Relaxed surfaces of LiPtSb2 (P-3m1)

Miller indices refer to the conventional cell with roughly a = 4.3 Å, c = 5.5 Å. A slab's termination, or an adsorbate's site, needn't be the most stable one. Unless it was free, the lattice is the bulk crystal's, which may come from another functional.

A (0001) slab (6 Li, 6 Pt and 12 Sb atoms), relaxed in r2SCAN:
24
Lattice="4.2326 0 0 0 7.331 0 0 0 30.9402" pbc="T T F"
Li 0 0.03 7.333
Sb 0 2.482 8.701
Sb 2.116 6.076 8.717
Pt 2.116 3.665 9.932
Pt 0 7.322 9.94
Sb 2.116 1.219 11.043
Sb 0 4.879 11.105
Li 0 0.018 12.692
Li 2.116 3.647 12.688
Sb 0 2.451 14.298
Sb 2.116 6.103 14.289
Pt 2.116 3.666 15.478
Pt 0 7.33 15.462
Sb 2.116 1.214 16.642
Sb 0 4.893 16.651
Li 2.116 3.647 18.249
Li 0 0.019 18.252
Sb 2.116 6.118 19.835
Sb 0 2.447 19.897
Pt 0 0.001 21.009
Pt 2.116 3.675 21
Sb 2.116 1.184 22.239
Sb 0 4.921 22.224
Li 2.116 3.635 23.607

A (0001) slab (3 Li, 3 Pt and 6 Sb atoms), relaxed in r2SCAN with the first 4 atoms held:
12
Lattice="4.2326 0 0 -2.1163 3.6655 0 0 0 29.3452" pbc="T T F"
Sb 0 2.444 12.693
Pt 0 0 13.875
Sb 2.116 1.222 15.057
Li 0 0 16.652
Sb 0 2.444 7.182
Pt 0 0 8.364
Sb 2.116 1.222 9.483
Li 0 0 11.106
Sb 0 2.444 18.215
Pt 0 0 19.42
Sb 2.116 1.222 20.657
Li 0 0 22.051

A (10-13) slab (14 Li, 14 Pt and 28 Sb atoms), relaxed in r2SCAN:
56
Lattice="8.4652 0 0 2.1163 12.3193 0 0 0 25.8467" pbc="T T F"
Li 8.469 0.137 7.27
Sb 8.464 2.979 7.448
Sb 4.232 2.919 7.519
Pt 2.109 4.466 8.172
Pt 6.356 4.465 8.172
Sb 8.465 6.064 8.234
Sb 4.232 5.986 8.505
Li 4.237 8.866 8.928
Li 8.458 8.893 8.907
Sb 4.264 11.9 9.084
Sb 8.435 11.897 9.102
Pt 8.461 1.225 9.641
Pt 4.235 1.205 9.677
Sb 2.116 2.769 10.135
Sb 6.347 2.775 10.148
Li 6.456 5.847 10.408
Li 2.008 5.854 10.403
Sb 2.098 8.692 10.787
Sb 6.363 8.686 10.8
Pt 4.233 10.304 11.296
Pt 8.46 10.312 11.332
Sb 2.113 11.915 11.766
Sb 6.345 11.911 11.836
Li 4.213 2.493 12.102
Li 8.487 2.498 12.115
Sb 4.232 5.433 12.319
Sb 8.466 5.419 12.408
Pt 2.116 7.027 12.923
Pt 6.349 7.027 12.923
Sb 4.231 8.635 13.438
Sb 8.466 8.621 13.528
Li 4.211 11.556 13.732
Li 8.485 11.561 13.744
Sb 6.353 2.143 14.011
Sb 2.119 2.139 14.081
Pt 4.237 3.742 14.514
Pt 8.465 3.75 14.551
Sb 6.334 5.368 15.046
Sb 2.134 5.362 15.06
Li 2.224 8.2 15.443
Li 6.241 8.208 15.439
Sb 2.117 11.285 15.711
Sb 6.351 11.279 15.698
Pt 2.12 0.51 16.206
Pt 6.346 0.53 16.17
Sb 4.263 2.158 16.745
Sb 8.433 2.154 16.762
Li 4.24 5.162 16.94
Li 8.461 5.188 16.919
Sb 8.466 8.068 17.341
Sb 4.233 7.99 17.613
Pt 2.124 9.588 17.675
Pt 6.342 9.589 17.675
Sb 8.465 11.135 18.327
Sb 4.234 11.075 18.399
Li 2.112 1.598 18.577

A (10-12) slab (7 Li, 7 Pt and 14 Sb atoms), relaxed in r2SCAN:
28
Lattice="4.2326 0 0 0 9.197 0 0 0 27.9684" pbc="T T F"
Sb 2.116 0.032 7.128
Li 2.116 6.189 7.414
Sb 2.116 3.244 7.451
Pt 0 1.649 7.55
Sb 0 6.256 9.342
Li 0 3.396 9.505
Pt 2.116 7.942 9.598
Sb 0 0.366 9.803
Sb 2.116 3.334 11.528
Li 2.116 0.413 11.828
Pt 0 5.018 11.752
Sb 2.116 6.695 11.996
Sb 0 0.425 13.804
Pt 2.116 2.108 13.984
Li 0 6.707 13.984
Sb 0 3.791 14.165
Sb 2.116 6.718 15.972
Li 2.116 3.804 16.14
Pt 0 8.396 16.217
Sb 2.116 0.882 16.441
Sb 0 3.85 18.165
Pt 2.116 5.472 18.37
Li 0 0.82 18.463
Sb 0 7.158 18.627
Pt 0 2.568 20.418
Sb 2.116 0.972 20.517
Li 2.116 7.225 20.555
Sb 2.116 4.184 20.84

A (10-11) slab (10 Li, 10 Pt and 20 Sb atoms), relaxed in r2SCAN:
40
Lattice="6.9825 0 0 -2.5657 8.067 0 0 0 29.5761" pbc="T T F"
Li 4.344 8.065 7.512
Sb 1.665 7.202 7.977
Pt 2.289 0.731 8.844
Sb 3.192 3.231 8.777
Pt 1.059 4.794 8.905
Sb -1.162 6.24 8.994
Sb 0.116 2.316 9.081
Li 4.63 1.15 10.075
Li 3.191 5.781 10.054
Sb 1.836 0.596 11.427
Sb 0.585 4.619 11.491
Pt -1.611 6.142 11.713
Pt -0.355 2.111 11.771
Sb 4.363 3.614 11.927
Sb 3.154 7.65 12.143
Li 1.855 2.8 13.321
Li 0.588 6.863 13.306
Sb 6.263 2.014 14.438
Sb 5.008 6.013 14.413
Pt 4.026 3.508 14.752
Pt 2.81 7.549 14.824
Sb 3.139 0.976 15.138
Sb 1.829 5.044 15.163
Li 0.565 0.19 16.255
Li -0.734 4.195 16.27
Sb 3.682 3.407 17.433
Sb 2.473 7.443 17.649
Pt 2.774 0.879 17.805
Pt 1.465 4.915 17.863
Sb 0.583 2.395 18.149
Sb -0.732 6.438 18.085
Li 4.772 1.84 19.501
Li 3.645 5.277 19.522
Sb 2.303 0.674 20.495
Sb 1.016 4.817 20.582
Pt 0.13 2.259 20.732
Pt -1.206 6.263 20.671
Sb 3.644 7.826 20.799
Sb 5.171 3.856 21.599
Li 2.492 2.992 22.064
